Relaxed structures: P-3m1 Ta2C(01-11) on Fm-3m Au(110)

4 cells of Ta2C(01-11) on 6 of Au(110), with [1-213] along [1-10]; the film is strained by +3.8% and −0.9% in the plane and −0.8% along its normal. The learned potential PET-MAD placed the film on the substrate, for up to three pairs of terminations. DFT then relaxed up to 6 Å on each side of the interface, with the rest of the substrate held and the rest of the film rigid, and the same atoms of each slab alone.

The interface (48 Au, 20 C and 40 Ta atoms), relaxed in r2SCAN+rVV10:
108
Lattice="-5.8147 0 0 -2.9074 -12.3348 0 0 0 35.84" pbc="T T F"
Au -7.262 -10.282 6.967
Au -4.355 -10.282 6.967
Au -7.262 -6.171 6.967
Au -4.355 -6.171 6.967
Au -4.355 -2.059 6.967
Au -1.448 -2.059 6.967
Au -5.81 -8.227 8.226
Au -2.903 -8.227 8.226
Au -5.81 -4.115 8.226
Au -2.903 -4.115 8.226
Au -5.81 -0.004 8.226
Au -2.903 -0.004 8.226
Au -7.264 -10.28 9.81
Au -4.357 -10.28 9.81
Au -7.264 -6.169 9.81
Au -4.357 -6.169 9.81
Au -4.357 -2.057 9.81
Au -1.45 -2.057 9.81
Au -5.813 -8.223 11.224
Au -2.906 -8.223 11.224
Au -5.813 -4.111 11.224
Au -2.906 -4.111 11.224
Au -5.813 0.001 11.224
Au -2.906 0.001 11.224
Au -1.463 -6.2 12.622
Au -4.359 -2.028 12.619
Au -7.314 -10.25 12.708
Au -4.335 -10.241 12.726
Au -4.337 -6.249 12.691
Au -1.435 -2.011 12.666
Au -5.691 -12.29 14.033
Au -5.873 -4.048 14.031
Au -2.928 -4.136 14.103
Au -5.885 -8.261 14.154
Au -8.682 -12.222 14.32
Au -3.178 -8.687 14.741
Au -1.835 -6.316 15.369
Au -4.122 -2.033 15.396
Au -4.79 -6.021 15.465
Au -6.926 -10.383 15.62
Au -1.276 -2.134 15.592
Au -5.436 -12.327 16.826
Au -6.431 -8.096 17.069
Au -1.81 -4.312 17.176
Au -3.295 -10.158 17.262
Au -4.661 -3.913 17.295
Au -5.404 -0.578 17.279
Au -3.566 -7.359 17.385
Ta -5.445 -5.736 19.199
Ta -6.22 -2.569 19.181
Ta -4.068 -11.869 19.274
Ta -4.768 -8.861 19.296
C -6.528 -7.589 19.34
C -5.868 -10.695 19.403
C -1.421 -4.505 19.377
C -2.208 -1.435 19.395
Ta -7.611 -9.473 19.543
Ta -2.491 -6.37 19.618
Ta -3.25 -3.29 19.594
Ta -3.972 -0.231 19.574
Ta -5.635 -10.615 21.612
Ta -6.338 -7.525 21.588
Ta -1.234 -4.427 21.584
Ta -1.982 -1.36 21.602
C -7.471 -9.447 21.706
C -2.36 -6.363 21.737
C -3.096 -3.29 21.724
C -3.841 -0.206 21.726
Ta -2.793 -11.377 21.898
Ta -3.501 -8.301 21.905
Ta -4.224 -5.215 21.9
Ta -4.969 -2.127 21.895
Ta -7.247 -9.385 23.888
Ta -2.159 -6.301 23.888
Ta -2.886 -3.217 23.888
Ta -3.613 -0.133 23.888
C -8.37 -11.328 24.071
C -3.282 -8.244 24.071
C -4.009 -5.16 24.071
C -4.736 -2.077 24.071
Ta -4.401 -10.186 24.257
Ta -5.128 -7.103 24.257
Ta -5.855 -4.019 24.257
Ta -0.767 -0.935 24.257
Ta -8.15 -11.303 26.249
Ta -3.062 -8.219 26.249
Ta -3.789 -5.136 26.249
Ta -4.515 -2.052 26.249
C -4.184 -10.121 26.426
C -4.911 -7.038 26.426
C -5.638 -3.954 26.426
C -0.55 -0.87 26.426
Ta -5.298 -12.024 26.529
Ta -6.025 -8.941 26.529
Ta -6.752 -5.857 26.529
Ta -1.664 -2.773 26.529
Ta -4.097 -10.097 28.531
Ta -4.824 -7.013 28.531
Ta -5.551 -3.929 28.531
Ta -0.463 -0.846 28.531
C -5.172 -11.969 28.833
Ta -6.942 -10.756 28.776
C -5.899 -8.885 28.833
Ta -1.854 -7.672 28.776
C -6.626 -5.801 28.833
Ta -2.581 -4.588 28.776
C -1.538 -2.718 28.833
Ta -3.308 -1.504 28.776

The strained slab of P-3m1 Ta2C(01-11) alone (20 C and 40 Ta atoms), relaxed in r2SCAN+rVV10:
60
Lattice="-5.8147 0 0 -2.9074 -12.3348 0 0 0 23.04" pbc="T T F"
C -5.842 -10.667 6.715
C -6.569 -7.583 6.715
C -1.481 -4.5 6.715
C -2.208 -1.416 6.715
Ta -4.041 -11.855 6.796
Ta -4.768 -8.771 6.796
Ta -5.495 -5.687 6.796
Ta -6.222 -2.603 6.796
Ta -7.632 -9.473 7.048
Ta -2.544 -6.39 7.048
Ta -3.271 -3.306 7.048
Ta -3.998 -0.222 7.048
Ta -5.651 -10.596 9.024
Ta -6.377 -7.513 9.024
Ta -1.29 -4.429 9.024
Ta -2.016 -1.345 9.024
C -7.497 -9.442 9.177
C -2.409 -6.358 9.177
C -3.136 -3.274 9.177
C -3.862 -0.191 9.177
Ta -2.812 -11.366 9.362
Ta -3.538 -8.282 9.362
Ta -4.265 -5.198 9.362
Ta -4.992 -2.115 9.362
Ta -7.265 -9.374 11.336
Ta -2.177 -6.29 11.336
Ta -2.904 -3.207 11.336
Ta -3.631 -0.123 11.336
C -8.388 -11.318 11.519
C -3.3 -8.234 11.519
C -4.027 -5.15 11.519
C -4.754 -2.066 11.519
Ta -4.42 -10.176 11.706
Ta -5.146 -7.092 11.706
Ta -5.873 -4.009 11.706
Ta -0.785 -0.925 11.706
Ta -8.168 -11.293 13.697
Ta -3.08 -8.209 13.697
Ta -3.807 -5.125 13.697
Ta -4.534 -2.042 13.697
C -4.202 -10.111 13.874
C -4.929 -7.027 13.874
C -5.656 -3.944 13.874
C -0.568 -0.86 13.874
Ta -5.316 -12.014 13.978
Ta -6.043 -8.93 13.978
Ta -6.77 -5.847 13.978
Ta -1.682 -2.763 13.978
Ta -4.115 -10.086 15.98
Ta -4.842 -7.003 15.98
Ta -5.569 -3.919 15.98
Ta -0.481 -0.835 15.98
Ta -6.96 -10.745 16.224
Ta -1.873 -7.662 16.224
Ta -2.599 -4.578 16.224
Ta -3.326 -1.494 16.224
C -5.191 -11.958 16.281
C -5.917 -8.875 16.281
C -6.644 -5.791 16.281
C -1.556 -2.707 16.281
